Relaxed crystal structures

GeTe2 (P-3m1), relaxed in r2SCAN+D4:
{"group": "P-3m1", "cell": {"a": 4.161, "c": 5.443}, "sites": [["Ge", "1a", 0, 0, 0], ["Te", "2d", "1/3", "2/3", 0.2974]]}

GeTe2 (P63/mmc), relaxed in r2SCAN+D4:
{"group": "P6_3/mmc", "cell": {"a": 3.848, "c": 14.907}, "sites": [["Ge", "2a", 0, 0, 0], ["Te", "4f", "1/3", "2/3", 0.1138]]}
